Relaxed structures: Fd-3m ScNi2(100) on Cmcm InBr(010)

4 cells of ScNi2(100) on 5 of InBr(010), with [01-1] along [201]; the film is strained by +5.0% and +4.0% in the plane and −4.6% along its normal. The learned potential PET-MAD placed the film on the substrate, for up to three pairs of terminations. DFT then relaxed up to 6 Å on each side of the interface, with the rest of the substrate held and the rest of the film rigid, and the same atoms of each slab alone.

The interface (40 Br, 40 In, 56 Ni and 28 Sc atoms), relaxed in r2SCAN+rVV10:
164
Lattice="-8.9983 4.5398 0 -4.4992 -9.0797 0 0 0 48" pbc="T T F"
In -8.997 -5.678 6.746
In -4.498 -5.678 6.746
In -8.997 -1.138 6.746
In -4.498 -1.138 6.746
In -8.997 3.402 6.746
Br -6.749 -7.938 7.334
Br -11.248 -3.398 7.334
Br -6.749 -3.398 7.334
Br -2.25 -3.398 7.334
Br -6.749 1.142 7.334
Br -8.998 -5.668 9.737
Br -4.499 -5.668 9.737
Br -8.998 -1.128 9.737
Br -4.499 -1.128 9.737
Br -8.998 3.412 9.737
In -6.748 -7.942 10.318
In -11.247 -3.402 10.318
In -6.748 -3.402 10.318
In -2.249 -3.402 10.318
In -6.748 1.138 10.318
In -6.749 -5.675 12.889
In -11.248 -1.135 12.889
In -6.749 -1.135 12.889
In -2.25 -1.135 12.889
In -6.749 3.405 12.889
Br -4.499 -7.945 13.483
Br -8.998 -3.405 13.483
Br -4.499 -3.405 13.483
Br -8.998 1.135 13.483
Br -4.499 1.135 13.483
Br -6.749 -5.675 15.874
Br -11.248 -1.135 15.874
Br -6.749 -1.135 15.874
Br -2.25 -1.135 15.874
Br -6.749 3.405 15.874
In -4.499 -7.945 16.468
In -8.998 -3.405 16.468
In -4.499 -3.405 16.468
In -8.998 1.135 16.468
In -4.499 1.135 16.468
In -8.998 -5.675 18.997
In -4.499 -5.675 18.997
In -8.998 -1.135 18.997
In -4.499 -1.135 18.997
In -8.998 3.405 18.997
Br -11.248 -3.405 19.591
Br -6.749 -3.405 19.591
Br -2.25 -3.405 19.591
Br -6.749 1.135 19.591
Br -2.25 1.135 19.591
Br -8.998 -5.675 21.982
Br -4.499 -5.675 21.982
Br -8.998 -1.135 21.982
Br -4.499 -1.135 21.982
Br -8.998 3.405 21.982
In -11.248 -3.405 22.576
In -6.749 -3.405 22.576
In -2.25 -3.405 22.576
In -6.749 1.135 22.576
In -2.25 1.135 22.576
In -1.927 -1.218 24.848
Br -4.389 -8.022 25.191
In -6.556 -5.608 25.328
In -6.687 3.344 25.329
In -6.459 -1.284 25.466
Br -8.855 1.396 25.713
Br -4.414 -3.59 25.803
In -11.241 -1.272 26.485
Br -8.214 -3.26 26.947
Br -4.869 1.278 27.304
Br -2.15 -0.905 27.722
Br -5.807 -6.48 28.124
Br -11.755 -4.681 28.18
Br -6.82 -0.519 29.43
In -2.93 -5.658 29.518
Sc -4.018 -0.419 29.54
In -8.05 -3.874 29.683
Br -9.862 1.377 29.689
In -9.327 -6.565 29.827
In -0.529 0.02 29.851
In -4.83 -3.349 30.115
Sc -6.345 -6.407 30.733
Sc -11.037 -4.281 30.797
Sc -8.885 -0.501 31.114
Ni -2.103 -0.337 31.707
Ni -4.182 0.815 31.655
Ni -6.471 1.825 31.722
Ni -8.818 2.867 31.685
Ni -4.272 -5.234 31.763
Ni -6.642 -4.017 31.783
Ni -8.876 -2.926 31.831
Ni -11.122 -1.817 31.794
Sc -2.422 -3.061 32.067
Sc -6.051 -1.288 32.185
Sc -8.841 -5.637 32.639
Sc -4.358 -7.958 32.653
Ni -8.225 1.065 33.228
Ni -4.842 -3.387 33.287
Ni -3.724 -1.006 33.279
Ni -2.608 1.246 33.34
Ni -7.197 3.407 33.308
Ni -5.987 -5.652 33.369
Ni -10.552 -3.475 33.37
Ni -9.417 -1.192 33.434
Sc -3.092 -5.509 34.073
Sc -7.624 -3.247 34.126
Sc -0.956 -1.28 34.071
Sc -5.538 1.074 34.075
Ni -3.155 -2.794 34.882
Ni -5.414 -1.67 34.909
Ni -7.673 -0.546 34.907
Ni -9.912 0.618 34.906
Ni -5.44 -7.339 34.989
Ni -7.69 -6.191 34.969
Ni -9.979 -5.124 34.972
Ni -12.201 -3.982 34.985
Sc -5.42 -4.526 35.743
Sc -3.176 0.037 35.711
Sc -9.961 -2.272 35.77
Sc -7.687 2.298 35.754
Ni -3.752 -6.786 36.55
Ni -8.251 -4.516 36.55
Ni -2.627 -4.516 36.55
Ni -7.126 -2.246 36.55
Ni -1.502 -2.246 36.55
Ni -6.001 0.024 36.55
Ni -0.377 0.024 36.55
Ni -4.876 2.294 36.55
Sc -6.56 -6.788 37.375
Sc -11.059 -4.518 37.375
Sc -4.31 -2.248 37.375
Sc -8.809 0.022 37.375
Ni -4.299 -5.091 38.188
Ni -6.572 -3.942 38.184
Ni -8.798 -2.822 38.188
Ni -11.071 -1.672 38.184
Ni -2.049 -0.552 38.188
Ni -4.322 0.598 38.184
Ni -6.548 1.718 38.188
Ni -8.821 2.868 38.184
Sc -4.31 -7.924 38.982
Sc -8.809 -5.654 38.982
Sc -2.06 -3.384 38.982
Sc -6.559 -1.114 38.982
Ni -6.004 -5.655 39.762
Ni -10.504 -3.385 39.762
Ni -4.87 -3.382 39.764
Ni -9.369 -1.112 39.764
Ni -3.755 -1.116 39.762
Ni -8.254 1.154 39.762
Ni -2.621 1.157 39.764
Ni -7.12 3.428 39.764
Sc -3.181 -5.656 40.666
Sc -7.68 -3.386 40.666
Sc -0.931 -1.116 40.666
Sc -5.431 1.154 40.666
Ni -5.351 -7.391 41.216
Ni -7.767 -6.188 41.222
Ni -9.85 -5.121 41.216
Ni -12.266 -3.918 41.222
Ni -3.101 -2.851 41.216
Ni -5.517 -1.648 41.222
Ni -7.6 -0.581 41.216
Ni -10.016 0.622 41.222

The strained slab of Fd-3m ScNi2(100) alone (56 Ni and 28 Sc atoms), relaxed in r2SCAN+rVV10:
84
Lattice="-8.9983 4.5398 0 -4.4992 -9.0797 0 0 0 24" pbc="T T F"
Sc -11.388 -5.196 6.894
Sc -3.958 -1.589 6.892
Sc -6.604 -6.909 7
Sc -8.744 0.124 7
Ni -1.885 -0.473 7.715
Ni -4.339 0.739 7.714
Ni -6.51 1.555 7.714
Ni -8.963 2.768 7.715
Ni -4.276 -5.224 7.762
Ni -6.676 -4.036 7.761
Ni -8.673 -2.752 7.763
Ni -11.073 -1.562 7.762
Sc -4.241 -7.917 8.594
Sc -8.822 -5.613 8.591
Sc -2.108 -3.409 8.593
Sc -6.525 -1.175 8.59
Ni -10.511 -3.455 9.135
Ni -4.839 -3.332 9.134
Ni -5.986 -5.67 9.296
Ni -9.363 -1.116 9.295
Ni -3.711 -1.08 9.293
Ni -8.257 1.098 9.304
Ni -2.593 1.196 9.304
Ni -7.139 3.373 9.294
Sc -3.175 -5.663 10.121
Sc -7.674 -3.393 10.118
Sc -0.926 -1.124 10.137
Sc -5.425 1.146 10.138
Ni -5.431 -7.358 10.947
Ni -7.663 -6.228 10.947
Ni -9.938 -5.089 10.919
Ni -12.158 -3.965 10.92
Ni -3.191 -2.821 10.919
Ni -5.411 -1.697 10.919
Ni -7.685 -0.558 10.946
Ni -9.918 0.571 10.948
Sc -5.419 -4.515 11.736
Sc -9.929 -2.272 11.735
Sc -3.171 0.019 11.768
Sc -7.678 2.274 11.768
Ni -3.738 -6.798 12.548
Ni -8.238 -4.528 12.548
Ni -2.614 -4.528 12.548
Ni -7.113 -2.258 12.548
Ni -1.489 -2.258 12.548
Ni -5.988 0.012 12.548
Ni -0.364 0.012 12.548
Ni -4.863 2.282 12.548
Sc -6.547 -6.8 13.372
Sc -11.046 -4.53 13.372
Sc -4.297 -2.26 13.372
Sc -8.796 0.01 13.372
Ni -4.286 -5.104 14.186
Ni -6.559 -3.954 14.182
Ni -8.785 -2.834 14.186
Ni -11.058 -1.684 14.182
Ni -2.036 -0.564 14.186
Ni -4.309 0.586 14.182
Ni -6.535 1.706 14.186
Ni -8.808 2.856 14.182
Sc -4.297 -7.936 14.979
Sc -8.796 -5.667 14.979
Sc -2.047 -3.397 14.979
Sc -6.546 -1.127 14.979
Ni -5.991 -5.668 15.76
Ni -10.491 -3.398 15.76
Ni -4.857 -3.395 15.762
Ni -9.356 -1.125 15.762
Ni -3.742 -1.128 15.76
Ni -8.241 1.142 15.76
Ni -2.608 1.145 15.762
Ni -7.107 3.415 15.762
Sc -3.168 -5.668 16.663
Sc -7.667 -3.398 16.663
Sc -0.918 -1.128 16.663
Sc -5.418 1.142 16.663
Ni -5.338 -7.403 17.214
Ni -7.754 -6.2 17.22
Ni -9.837 -5.133 17.214
Ni -12.253 -3.93 17.22
Ni -3.088 -2.863 17.214
Ni -5.504 -1.66 17.22
Ni -7.587 -0.593 17.214
Ni -10.003 0.61 17.22

The interface (40 Br, 40 In, 56 Ni and 28 Sc atoms), relaxed in r2SCAN+rVV10:
164
Lattice="-8.9983 4.5398 0 -4.4992 -9.0797 0 0 0 48" pbc="T T F"
In -8.997 -5.678 6.773
In -4.498 -5.678 6.773
In -8.997 -1.138 6.773
In -4.498 -1.138 6.773
In -8.997 3.402 6.773
Br -6.749 -7.938 7.361
Br -11.248 -3.398 7.361
Br -6.749 -3.398 7.361
Br -2.25 -3.398 7.361
Br -6.749 1.142 7.361
Br -8.998 -5.668 9.764
Br -4.499 -5.668 9.764
Br -8.998 -1.128 9.764
Br -4.499 -1.128 9.764
Br -8.998 3.412 9.764
In -6.748 -7.942 10.345
In -11.247 -3.402 10.345
In -6.748 -3.402 10.345
In -2.249 -3.402 10.345
In -6.748 1.138 10.345
In -6.749 -5.675 12.916
In -11.248 -1.135 12.916
In -6.749 -1.135 12.916
In -2.25 -1.135 12.916
In -6.749 3.405 12.916
Br -4.499 -7.945 13.51
Br -8.998 -3.405 13.51
Br -4.499 -3.405 13.51
Br -8.998 1.135 13.51
Br -4.499 1.135 13.51
Br -6.749 -5.675 15.901
Br -11.248 -1.135 15.901
Br -6.749 -1.135 15.901
Br -2.25 -1.135 15.901
Br -6.749 3.405 15.901
In -4.499 -7.945 16.495
In -8.998 -3.405 16.495
In -4.499 -3.405 16.495
In -8.998 1.135 16.495
In -4.499 1.135 16.495
In -8.998 -5.675 19.024
In -4.499 -5.675 19.024
In -8.998 -1.135 19.024
In -4.499 -1.135 19.024
In -8.998 3.405 19.024
Br -11.248 -3.405 19.618
Br -6.749 -3.405 19.618
Br -2.25 -3.405 19.618
Br -6.749 1.135 19.618
Br -2.25 1.135 19.618
Br -8.998 -5.675 22.009
Br -4.499 -5.675 22.009
Br -8.998 -1.135 22.009
Br -4.499 -1.135 22.009
Br -8.998 3.405 22.009
In -11.248 -3.405 22.603
In -6.749 -3.405 22.603
In -2.25 -3.405 22.603
In -6.749 1.135 22.603
In -2.25 1.135 22.603
In -6.954 -5.756 25.016
In -10.937 -1.193 25.012
In -6.535 -1.056 25.079
In -1.946 -1.046 25.093
In -11.185 -5.678 25.243
Br -4.353 -7.963 25.478
Br -8.934 -3.479 25.7
Br -9.018 1.233 25.718
Br -4.516 1.1 25.838
Br -4.559 -3.27 26.218
Br -6.391 -6.057 27.964
Br -11.071 -1.434 28.023
Br -7.526 -0.978 28.122
Br -1.846 -0.488 28.177
Br -6.588 3.251 28.623
In -4.901 -3.703 28.901
In -8.033 -4.575 30.009
In -5.663 -0.02 29.959
In -10.169 2.045 30.028
In -3.858 -6.806 30.065
Sc -9.36 -1.175 30.109
Sc -6.975 -7.797 30.175
Ni -2.723 -4.468 30.21
Ni -6.788 -2.322 30.164
Ni -0.26 -0.05 30.334
Ni -4.892 2.367 30.302
Sc -11.086 -4.732 31.066
Sc -4.181 -2.367 31.359
Ni -8.761 -2.921 31.845
Ni -11.044 -1.853 31.905
Ni -2.01 -0.753 31.946
Ni -4.238 0.509 31.929
Ni -4.223 -5.083 31.984
Ni -6.428 -3.895 31.963
Ni -6.465 1.607 32.017
Ni -8.745 2.816 32.03
Sc -6.815 -1.106 32.632
Sc -4.482 -8.004 32.666
Sc -8.56 -5.907 32.661
Sc -10.724 0.805 32.655
Ni -5.936 -5.703 33.535
Ni -10.444 -3.558 33.461
Ni -9.352 -1.303 33.543
Ni -2.566 1.002 33.529
Ni -4.813 -3.503 33.633
Ni -3.726 -1.188 33.577
Ni -8.187 1.089 33.587
Ni -7.047 3.301 33.558
Sc -3.167 -5.805 34.316
Sc -7.636 -3.519 34.303
Sc -0.913 -1.273 34.335
Sc -5.4 1.016 34.331
Ni -5.388 -7.47 35.141
Ni -9.855 -5.204 35.128
Ni -12.129 -4.061 35.126
Ni -3.102 -2.922 35.13
Ni -7.623 -6.353 35.163
Ni -5.4 -1.782 35.156
Ni -7.643 -0.686 35.157
Ni -9.881 0.431 35.174
Sc -5.386 -4.644 35.958
Sc -9.885 -2.374 35.958
Sc -3.136 -0.104 35.958
Sc -7.635 2.166 35.958
Ni -3.689 -6.9 36.748
Ni -8.188 -4.63 36.748
Ni -1.439 -2.36 36.748
Ni -5.938 -0.09 36.748
Ni -2.582 -4.66 36.755
Ni -7.081 -2.39 36.755
Ni -0.332 -0.12 36.755
Ni -4.831 2.15 36.755
Sc -6.45 -6.944 37.577
Sc -10.949 -4.674 37.577
Sc -4.201 -2.404 37.577
Sc -8.7 -0.134 37.577
Ni -4.277 -5.207 38.416
Ni -6.526 -4.067 38.424
Ni -8.776 -2.937 38.416
Ni -11.025 -1.797 38.424
Ni -2.028 -0.667 38.416
Ni -4.276 0.473 38.424
Ni -6.527 1.603 38.416
Ni -8.775 2.743 38.424
Sc -4.144 -8.103 39.13
Sc -8.643 -5.833 39.13
Sc -1.894 -3.563 39.13
Sc -6.393 -1.293 39.13
Ni -5.983 -5.815 40
Ni -10.482 -3.545 40
Ni -4.81 -3.466 39.998
Ni -3.733 -1.275 40
Ni -9.309 -1.197 39.998
Ni -8.233 0.995 40
Ni -2.56 1.073 39.998
Ni -7.059 3.343 39.998
Sc -3.129 -5.777 40.785
Sc -7.628 -3.507 40.785
Sc -0.879 -1.237 40.785
Sc -5.379 1.032 40.785
Ni -5.054 -7.641 41.233
Ni -9.553 -5.371 41.233
Ni -2.804 -3.101 41.233
Ni -7.304 -0.832 41.233

The strained slab of Fd-3m ScNi2(100) alone (56 Ni and 28 Sc atoms), relaxed in r2SCAN+rVV10:
84
Lattice="-8.9983 4.5398 0 -4.4992 -9.0797 0 0 0 24" pbc="T T F"
Ni -4.672 -8.888 6.717
Ni -9.171 -6.618 6.717
Ni -2.423 -4.352 6.717
Ni -6.922 -2.082 6.717
Sc -6.503 -6.904 7.163
Sc -11.001 -4.632 7.163
Sc -4.255 -2.369 7.163
Sc -8.754 -0.099 7.162
Ni -4.214 -5.228 7.969
Ni -6.563 -4.053 7.962
Ni -8.713 -2.958 7.968
Ni -11.062 -1.784 7.962
Ni -1.963 -0.686 7.969
Ni -4.313 0.489 7.962
Ni -6.462 1.585 7.969
Ni -8.812 2.759 7.963
Sc -4.201 -7.933 8.828
Sc -8.7 -5.662 8.828
Sc -1.951 -3.392 8.826
Sc -6.45 -1.121 8.826
Ni -5.953 -5.778 9.521
Ni -10.452 -3.507 9.521
Ni -4.837 -3.515 9.533
Ni -9.336 -1.244 9.533
Ni -3.703 -1.238 9.519
Ni -8.202 1.032 9.519
Ni -2.587 1.025 9.534
Ni -7.087 3.296 9.534
Sc -3.102 -5.694 10.382
Sc -7.601 -3.424 10.382
Sc -0.853 -1.156 10.382
Sc -5.352 1.115 10.382
Ni -5.405 -7.465 11.191
Ni -7.617 -6.348 11.207
Ni -9.904 -5.195 11.191
Ni -12.116 -4.078 11.207
Ni -3.155 -2.925 11.19
Ni -5.368 -1.808 11.206
Ni -7.654 -0.655 11.19
Ni -9.867 0.462 11.206
Sc -5.392 -4.641 12.001
Sc -9.892 -2.371 12.001
Sc -3.143 -0.101 12.001
Sc -7.642 2.169 12.001
Ni -3.695 -6.897 12.792
Ni -2.588 -4.657 12.799
Ni -8.194 -4.627 12.792
Ni -7.087 -2.387 12.799
Ni -1.446 -2.357 12.792
Ni -5.945 -0.088 12.792
Ni -0.339 -0.118 12.799
Ni -4.838 2.153 12.799
Sc -6.457 -6.941 13.62
Sc -10.956 -4.671 13.62
Sc -4.207 -2.401 13.62
Sc -8.706 -0.132 13.62
Ni -4.284 -5.204 14.459
Ni -6.532 -4.065 14.467
Ni -8.783 -2.935 14.459
Ni -11.031 -1.795 14.467
Ni -2.034 -0.665 14.459
Ni -4.283 0.475 14.467
Ni -6.534 1.605 14.459
Ni -8.782 2.745 14.467
Sc -4.151 -8.1 15.173
Sc -8.65 -5.83 15.173
Sc -1.901 -3.56 15.173
Sc -6.4 -1.29 15.173
Ni -5.99 -5.812 16.043
Ni -10.489 -3.543 16.043
Ni -4.816 -3.464 16.041
Ni -3.74 -1.273 16.043
Ni -9.316 -1.194 16.041
Ni -8.239 0.997 16.043
Ni -2.567 1.076 16.041
Ni -7.066 3.346 16.041
Sc -3.136 -5.775 16.828
Sc -7.635 -3.505 16.828
Sc -0.886 -1.235 16.828
Sc -5.385 1.035 16.828
Ni -5.061 -7.639 17.276
Ni -9.56 -5.369 17.276
Ni -2.811 -3.099 17.276
Ni -7.311 -0.829 17.276

The interface (40 Br, 40 In, 56 Ni and 28 Sc atoms), relaxed in r2SCAN+rVV10:
164
Lattice="-8.9983 4.5398 0 -4.4992 -9.0797 0 0 0 48" pbc="T T F"
In -8.997 -5.678 6.77
In -4.498 -5.678 6.77
In -8.997 -1.138 6.77
In -4.498 -1.138 6.77
In -8.997 3.402 6.77
Br -6.749 -7.938 7.358
Br -11.248 -3.398 7.358
Br -6.749 -3.398 7.358
Br -2.25 -3.398 7.358
Br -6.749 1.142 7.358
Br -8.998 -5.668 9.761
Br -4.499 -5.668 9.761
Br -8.998 -1.128 9.761
Br -4.499 -1.128 9.761
Br -8.998 3.412 9.761
In -6.748 -7.942 10.341
In -11.247 -3.402 10.341
In -6.748 -3.402 10.341
In -2.249 -3.402 10.341
In -6.748 1.138 10.341
In -6.749 -5.675 12.913
In -11.248 -1.135 12.913
In -6.749 -1.135 12.913
In -2.25 -1.135 12.913
In -6.749 3.405 12.913
Br -4.499 -7.945 13.506
Br -8.998 -3.405 13.506
Br -4.499 -3.405 13.506
Br -8.998 1.135 13.506
Br -4.499 1.135 13.506
Br -6.749 -5.675 15.898
Br -11.248 -1.135 15.898
Br -6.749 -1.135 15.898
Br -2.25 -1.135 15.898
Br -6.749 3.405 15.898
In -4.499 -7.945 16.492
In -8.998 -3.405 16.492
In -4.499 -3.405 16.492
In -8.998 1.135 16.492
In -4.499 1.135 16.492
In -8.998 -5.675 19.021
In -4.499 -5.675 19.021
In -8.998 -1.135 19.021
In -4.499 -1.135 19.021
In -8.998 3.405 19.021
Br -11.248 -3.405 19.614
Br -6.749 -3.405 19.614
Br -2.25 -3.405 19.614
Br -6.749 1.135 19.614
Br -2.25 1.135 19.614
Br -8.998 -5.675 22.006
Br -4.499 -5.675 22.006
Br -8.998 -1.135 22.006
Br -4.499 -1.135 22.006
Br -8.998 3.405 22.006
In -11.248 -3.405 22.599
In -6.749 -3.405 22.599
In -2.25 -3.405 22.599
In -6.749 1.135 22.599
In -2.25 1.135 22.599
In -7.073 -1.015 24.942
In -11.298 -1.172 24.966
In -11.603 -5.481 25.323
In -2.147 -1.254 25.329
Br -4.231 -3.473 25.419
In -6.607 -5.481 25.703
Br -4.604 0.831 25.752
Br -4.543 -7.675 25.991
Br -9.556 -3.422 26.21
Br -9.133 0.815 26.165
Br -6.569 -2.265 27.505
Br -6.825 3.131 28.199
In -5.34 0.502 28.503
Br -2.209 -0.606 28.812
In -9.096 -2.4 28.907
Br -7.511 -6.06 29.006
Br -3.926 -4.978 29.06
In -9.693 0.464 29.714
In -5.793 -2.309 30.261
In -12.558 -4.55 30.391
Ni -1.213 -1.699 30.746
Ni -5.693 -5.023 30.782
Ni -3.613 -0.824 30.809
Sc -6.361 -7.771 30.916
Ni -3.581 -6.491 30.874
Sc -9.652 -6.058 30.878
Ni -7.97 -3.802 30.877
Ni -5.873 0.336 30.913
Ni -7.782 1.795 30.861
Ni -10.336 -3.103 30.959
Sc -3.347 -3.628 31.487
Sc -8.136 -1.216 31.777
Ni -7.412 -5.693 32.402
Ni -10.848 -1.201 32.434
Ni -9.681 1.1 32.359
Ni -4.05 1.055 32.369
Ni -6.309 -3.516 32.565
Ni -11.969 -3.393 32.637
Ni -5.13 -1.19 32.571
Ni -8.631 3.311 32.585
Sc -4.723 -5.908 33.122
Sc -2.318 -1.095 33.105
Sc -9.259 -3.719 33.178
Sc -6.819 1.278 33.162
Ni -6.887 -7.45 34.002
Ni -9.126 -6.315 34.004
Ni -2.364 -4.004 34.027
Ni -4.655 -8.596 34.139
Ni -11.419 -5.172 34.138
Ni -4.594 -2.922 34.085
Ni -6.872 -1.759 34.099
Ni -9.134 -0.579 34.067
Sc -6.864 -4.6 34.844
Sc -11.362 -2.282 34.848
Sc -4.629 -0.064 34.838
Sc -9.162 2.186 34.856
Ni -5.218 -6.849 35.673
Ni -9.67 -4.616 35.688
Ni -4.041 -4.618 35.659
Ni -8.585 -2.337 35.656
Ni -2.929 -2.325 35.668
Ni -1.866 -0.052 35.677
Ni -7.441 -0.047 35.669
Ni -6.288 2.187 35.687
Sc -8.004 -6.87 36.465
Sc -12.503 -4.6 36.465
Sc -5.754 -2.331 36.465
Sc -10.253 -0.061 36.465
Ni -3.493 -6.304 37.287
Ni -5.756 -5.165 37.292
Ni -7.992 -4.034 37.287
Ni -10.255 -2.895 37.292
Ni -1.243 -1.764 37.287
Ni -3.507 -0.625 37.292
Ni -5.742 0.505 37.287
Ni -8.006 1.645 37.292
Sc -5.751 -8.003 38.084
Sc -10.251 -5.733 38.084
Sc -3.502 -3.464 38.084
Sc -8.001 -1.194 38.084
Ni -7.438 -5.726 38.956
Ni -11.938 -3.456 38.956
Ni -6.319 -3.476 38.962
Ni -10.818 -1.207 38.962
Ni -5.189 -1.186 38.956
Ni -9.688 1.084 38.956
Ni -4.069 1.063 38.962
Ni -8.569 3.333 38.962
Sc -4.624 -5.737 39.632
Sc -9.123 -3.467 39.632
Sc -2.374 -1.197 39.632
Sc -6.873 1.073 39.632
Ni -4.691 -8.541 40.486
Ni -6.81 -7.459 40.484
Ni -9.191 -6.271 40.486
Ni -11.309 -5.189 40.484
Ni -2.442 -4.001 40.486
Ni -4.56 -2.919 40.484
Ni -6.941 -1.731 40.486
Ni -9.059 -0.649 40.484
Sc -6.876 -4.604 41.23
Sc -11.375 -2.334 41.23
Sc -4.626 -0.064 41.23
Sc -9.126 2.206 41.23

The strained slab of Fd-3m ScNi2(100) alone (56 Ni and 28 Sc atoms), relaxed in r2SCAN+rVV10:
84
Lattice="-8.9983 4.5398 0 -4.4992 -9.0797 0 0 0 24" pbc="T T F"
Ni -3.579 -6.274 6.883
Ni -5.684 -5.19 6.884
Ni -8.079 -4.004 6.883
Ni -10.183 -2.921 6.884
Ni -1.33 -1.734 6.883
Ni -3.435 -0.651 6.884
Ni -5.829 0.535 6.883
Ni -7.934 1.619 6.884
Sc -5.758 -8.002 7.437
Sc -10.257 -5.732 7.437
Sc -3.508 -3.462 7.437
Sc -8.007 -1.192 7.437
Ni -7.437 -5.729 8.343
Ni -11.936 -3.459 8.343
Ni -6.328 -3.465 8.343
Ni -10.827 -1.196 8.343
Ni -5.188 -1.189 8.343
Ni -9.687 1.081 8.343
Ni -4.078 1.074 8.343
Ni -8.578 3.344 8.343
Sc -4.632 -5.732 9.114
Sc -9.132 -3.462 9.114
Sc -2.383 -1.192 9.114
Sc -6.882 1.077 9.114
Ni -4.628 -8.569 9.918
Ni -6.888 -7.435 9.918
Ni -9.127 -6.299 9.918
Ni -11.387 -5.165 9.918
Ni -2.378 -4.03 9.918
Ni -4.638 -2.895 9.918
Ni -6.877 -1.76 9.918
Ni -9.137 -0.625 9.918
Sc -6.882 -4.599 10.752
Sc -11.381 -2.329 10.752
Sc -4.633 -0.059 10.752
Sc -9.132 2.211 10.752
Ni -5.201 -6.875 11.559
Ni -9.7 -4.605 11.559
Ni -4.066 -4.588 11.559
Ni -8.565 -2.318 11.559
Ni -2.951 -2.335 11.559
Ni -7.45 -0.066 11.559
Ni -1.816 -0.048 11.559
Ni -6.316 2.222 11.559
Sc -8.01 -6.868 12.351
Sc -12.509 -4.598 12.351
Sc -5.76 -2.328 12.351
Sc -10.259 -0.058 12.351
Ni -3.499 -6.302 13.174
Ni -5.762 -5.163 13.178
Ni -7.998 -4.032 13.174
Ni -10.262 -2.893 13.178
Ni -1.25 -1.762 13.174
Ni -3.513 -0.623 13.178
Ni -5.749 0.508 13.174
Ni -8.012 1.647 13.178
Sc -5.758 -8.001 13.971
Sc -10.257 -5.731 13.971
Sc -3.508 -3.461 13.971
Sc -8.007 -1.191 13.971
Ni -7.445 -5.723 14.843
Ni -11.944 -3.453 14.843
Ni -6.325 -3.474 14.849
Ni -10.825 -1.204 14.849
Ni -5.195 -1.183 14.843
Ni -9.694 1.087 14.843
Ni -4.076 1.066 14.849
Ni -8.575 3.336 14.849
Sc -4.63 -5.734 15.518
Sc -9.129 -3.464 15.518
Sc -2.38 -1.194 15.518
Sc -6.88 1.076 15.518
Ni -4.698 -8.538 16.373
Ni -6.816 -7.456 16.371
Ni -9.197 -6.268 16.373
Ni -11.315 -5.186 16.371
Ni -2.448 -3.998 16.373
Ni -4.566 -2.917 16.371
Ni -6.947 -1.728 16.373
Ni -9.066 -0.647 16.371
Sc -6.882 -4.601 17.117
Sc -11.381 -2.331 17.117
Sc -4.633 -0.061 17.117
Sc -9.132 2.209 17.117
